Relaxed structures from a DFT study of the aqueous equilibrium [Sr(H2O)9]²⁺ + C2H3O2⁻ ⇌ [Sr(C2H3O2)(H2O)8]⁺ + H2O; ligand, in any protonation state: acetate

They can include metastable forms and fragments. Learned potentials proposed many of the starting structures.

A dissolved species (2 C, 19 H, 10 O and 1 Sr atoms, charge +1, singlet), relaxed in B3LYP-D4 in a continuum of water:
32
pbc="F F F"
Sr -0.721 0.401 -0.038
O 1.676 -0.381 0.672
C 2.605 -0.97 0.046
C 3.893 -1.303 0.769
O 2.505 -1.3 -1.178
H 3.871 -0.976 1.816
H 4.068 -2.39 0.724
H 4.735 -0.82 0.248
O 0.913 0.772 -2.113
O -2.706 1.491 1.292
O 0.413 2.718 0.533
O -2.94 -0.551 -1.129
O -1.436 -1.856 1.236
O 0.099 0.619 2.608
O -1.739 2.224 -1.684
O -0.152 -2.061 -1.211
H 1.56 0.041 -1.966
H 0.593 0.652 -3.019
H -3.603 1.135 1.202
H -2.61 1.69 2.236
H 0.511 2.911 1.478
H 0.059 3.533 0.144
H -3.103 -1.506 -1.176
H -3.238 -0.204 -1.984
H -0.998 -2.41 0.563
H -1.01 -2.087 2.075
H -0.282 0.015 3.263
H 0.921 0.181 2.305
H -2.68 2.456 -1.66
H -1.512 2.204 -2.627
H 0.818 -1.942 -1.34
H -0.509 -2.286 -2.083

A dissolved species (2 C, 15 H, 8 O and 1 Sr atoms, charge +1, singlet), relaxed in B3LYP-D4 in a continuum of water:
26
pbc="F F F"
Sr 0.07 0.264 0.507
O -0.184 0.122 -2.122
C -0.511 -1.103 -2.104
C -0.82 -1.806 -3.41
O -0.614 -1.751 -1.015
H -0.587 -2.878 -3.348
H -1.901 -1.705 -3.607
H -0.279 -1.345 -4.247
O 0.9 -1.622 2.151
O 1.09 2.571 -0.238
O -2.063 1.686 0.007
O 2.552 -0.272 -0.124
O 0.817 1.539 2.651
O -1.921 -0.486 2.039
H 1.848 -1.712 2.337
H 0.586 -2.531 2.026
H 1.105 2.787 -1.183
H 1.95 2.871 0.097
H -2.625 2.068 0.698
H -2.087 2.327 -0.72
H 2.882 -1.184 -0.143
H 2.959 0.156 -0.892
H 0.669 1.224 3.555
H 0.871 2.504 2.723
H -1.863 -1.26 2.621
H -2.843 -0.464 1.739

A dissolved species (2 C, 17 H, 9 O and 1 Sr atoms, charge +1, singlet), relaxed in B3LYP-D4 in a continuum of water:
29
pbc="F F F"
Sr 0.091 -0.722 -0.36
O -0.012 1.577 0.813
C -0.824 2.549 0.902
C -0.381 3.761 1.7
O -1.967 2.55 0.361
H -1.154 4.539 1.727
H 0.539 4.172 1.256
H -0.135 3.45 2.728
O -1.36 -2.932 -0.461
O -0.128 -1.46 -2.872
O -2.277 0.203 -0.847
O 1.389 0.916 -1.922
O 2.211 0.103 1.115
O -0.68 -1.245 2.078
O 1.794 -2.689 -0.314
H -1.081 -3.726 0.022
H -2.316 -2.876 -0.309
H -0.411 -2.361 -3.091
H 0.502 -1.217 -3.567
H -2.246 1.122 -0.447
H -2.616 0.312 -1.748
H 1.816 0.671 -2.757
H 1.915 1.651 -1.573
H 2.413 -0.32 1.963
H 1.666 0.887 1.336
H -0.883 -2.132 2.41
H -0.362 -0.749 2.848
H 2.731 -2.574 -0.091
H 1.765 -3.462 -0.898

A dissolved species (2 C, 13 H, 7 O and 1 Sr atoms, charge +1, singlet), relaxed in B3LYP-D4 in a continuum of water:
23
pbc="F F F"
Sr 0.377 -0.241 -0.44
O -0.304 1.477 1.39
C -1.443 0.95 1.59
C -2.346 1.537 2.654
O -1.825 -0.072 0.938
H -2.273 2.634 2.661
H -2.002 1.174 3.637
H -3.389 1.224 2.513
O -0.839 1.258 -2.122
O -0.774 -2.424 -1.146
O 1.509 -1.744 1.312
O 1.722 -0.978 -2.518
O 2.532 1.148 -0.325
H 1.417 -1.59 -3.205
H -1.564 -2.786 -0.714
H 2.082 -1.418 2.024
H -1.572 1.864 -1.931
H 2.724 1.816 0.351
H -0.39 -3.164 -1.641
H 2.447 -0.478 -2.925
H 3.389 0.93 -0.722
H 1.111 -2.557 1.66
H -0.59 1.438 -3.042

A dissolved species (2 C, 17 H, 9 O and 1 Sr atoms, charge +1, singlet), relaxed in B3LYP-D4 in a continuum of water:
29
pbc="F F F"
Sr -0.066 0.745 0.104
O -0.735 -2.898 0.191
C 0.362 -2.693 -0.423
C 1.144 -3.903 -0.894
O 0.824 -1.536 -0.639
H 1.502 -4.459 -0.012
H 2.004 -3.617 -1.513
H 0.484 -4.58 -1.458
O 2.074 1.247 -1.36
O -0.999 1.709 -2.138
O 1.953 0.747 1.763
O -2.188 -0.695 -0.638
O -0.606 -0.923 2.123
O 0.49 3.309 0.416
O -2.065 1.949 1.279
H 2.499 0.479 -1.774
H 2.044 1.919 -2.058
H -1.936 1.624 -2.372
H -0.715 2.55 -2.529
H 1.855 0.482 2.69
H 2.659 1.411 1.76
H -3.028 -0.565 -0.172
H -1.864 -1.582 -0.348
H -1.419 -0.807 2.636
H -0.751 -1.743 1.592
H -0.131 3.993 0.123
H 1.361 3.631 0.137
H -1.94 2.732 1.838
H -2.811 1.474 1.675

A dissolved species with 12 outer waters (2 C, 43 H, 22 O and 1 Sr atoms, charge +1, singlet), relaxed in B3LYP-D4 in a continuum of water:
68
pbc="F F F"
Sr 0.476 0.205 -0.439
O 3.139 0.095 0.034
C 4.075 -0.492 -0.588
C 5.463 -0.473 0.02
O 3.89 -1.111 -1.68
H 5.687 0.517 0.443
H 5.487 -1.199 0.849
H 6.229 -0.754 -0.714
O 1.859 0.49 -2.706
O -1.657 1.117 0.916
O 1.238 2.387 0.872
O -1.438 -0.517 -2.192
O -0.993 -2.079 0.395
O 0.988 -0.624 1.997
O -0.352 2.403 -1.896
O 1.397 -2.271 -1.187
H 2.626 -0.097 -2.526
H 1.509 0.2 -3.575
H -2.38 0.539 1.25
H -1.342 1.619 1.705
H 0.673 2.588 1.646
H 1.277 3.202 0.327
H -2.3 -0.805 -1.826
H -1.617 0.127 -2.911
H -0.282 -2.701 0.172
H -1.066 -2.076 1.373
H 0.26 -0.844 2.604
H 1.693 -0.173 2.505
H -1.204 2.733 -1.523
H -0.578 2.124 -2.81
H 2.312 -2.014 -1.441
H 0.954 -2.515 -2.027
O 0.694 -0.467 -5.081
H 1.134 -0.652 -5.924
H 0.417 -1.336 -4.704
O -3.672 -0.571 1.805
H -3.827 -1.027 0.944
H -4.527 -0.215 2.09
O -3.438 -1.749 -0.655
H -2.574 -2.087 -0.308
H -3.924 -2.524 -0.972
O -0.164 -2.518 -3.501
H -0.726 -3.266 -3.752
H -0.754 -1.871 -3.033
O -1.228 1.283 -4.28
H -1.835 1.635 -4.947
H -0.575 0.717 -4.757
O -2.68 3.12 -0.601
H -2.428 2.369 -0.004
H -3.474 2.817 -1.068
O -0.734 0.507 4.874
H 0.122 0.255 5.253
H -1 -0.262 4.314
O -1.462 -1.545 3.143
H -1.629 -2.361 3.674
H -2.336 -1.241 2.808
O 3.369 0.664 2.67
H 3.199 1.61 2.785
H 3.382 0.53 1.685
O 1.402 4.322 -1.136
H 0.931 5.165 -1.067
H 0.759 3.7 -1.561
O -0.562 2.491 3.028
H -1.032 3.267 3.367
H -0.581 1.817 3.757
O -1.787 -3.804 4.671
H -2.549 -3.764 5.271
H -1.935 -4.607 4.145

A dissolved species with 12 outer waters (2 C, 39 H, 20 O and 1 Sr atoms, charge +1, singlet), relaxed in B3LYP-D4 in a continuum of water:
62
pbc="F F F"
Sr -0.527 -0.538 0.321
O -0.992 -0.699 -2.241
C -1.059 -1.978 -2.287
C -1.188 -2.635 -3.64
O -1.005 -2.664 -1.233
H -1.302 -3.723 -3.555
H -2.048 -2.207 -4.177
H -0.288 -2.404 -4.232
O 0.129 -2.166 2.338
O 0.982 1.571 -0.527
O -2.195 1.514 -0.1
O 1.939 -1.344 -0.22
O 0.192 0.964 2.378
O -2.68 -1.165 1.686
H 1.07 -2.161 2.634
H -0.033 -3.106 2.086
H 1.027 1.489 -1.513
H 1.891 1.441 -0.215
H -1.77 2.319 0.27
H -2.315 1.674 -1.07
H 2.471 -0.791 0.39
H 2.292 -1.154 -1.126
H -0.274 0.667 3.187
H -0.072 1.894 2.199
H -2.489 -1.032 2.634
H -3.456 -0.587 1.495
O -0.444 3.306 1.074
H -0.273 4.272 1.154
H 0.189 2.951 0.413
O 2.81 -2.159 3.07
H 3.033 -2.158 4.012
H 2.983 -1.242 2.746
O 2.838 0.306 1.896
H 3.483 1.021 2.002
H 1.965 0.674 2.171
O 2.626 -3.845 0.772
H 2.853 -3.489 1.654
H 2.374 -3.024 0.286
O 2.852 -0.837 -2.753
H 3.756 -0.489 -2.774
H 2.281 -0.092 -3.046
O -1.255 -0.681 4.14
H -1.279 -0.931 5.075
H -0.726 -1.377 3.679
O -4.582 0.672 0.891
H -3.779 1.131 0.539
H -4.92 1.247 1.594
O 0.092 -4.747 1.367
H 1.029 -4.55 1.115
H 0.152 -5.457 2.024
O 0.871 1.02 -3.195
H 0.161 0.361 -3.004
H 0.428 1.75 -3.679
O -2.549 1.5 -2.814
H -1.958 2.089 -3.329
H -2.071 0.641 -2.781
O -0.046 6.028 1.358
H 0.038 6.492 0.51
H 0.77 6.248 1.836
O -0.682 3.066 -4.282
H -0.489 3.964 -3.967
H -0.828 3.158 -5.237
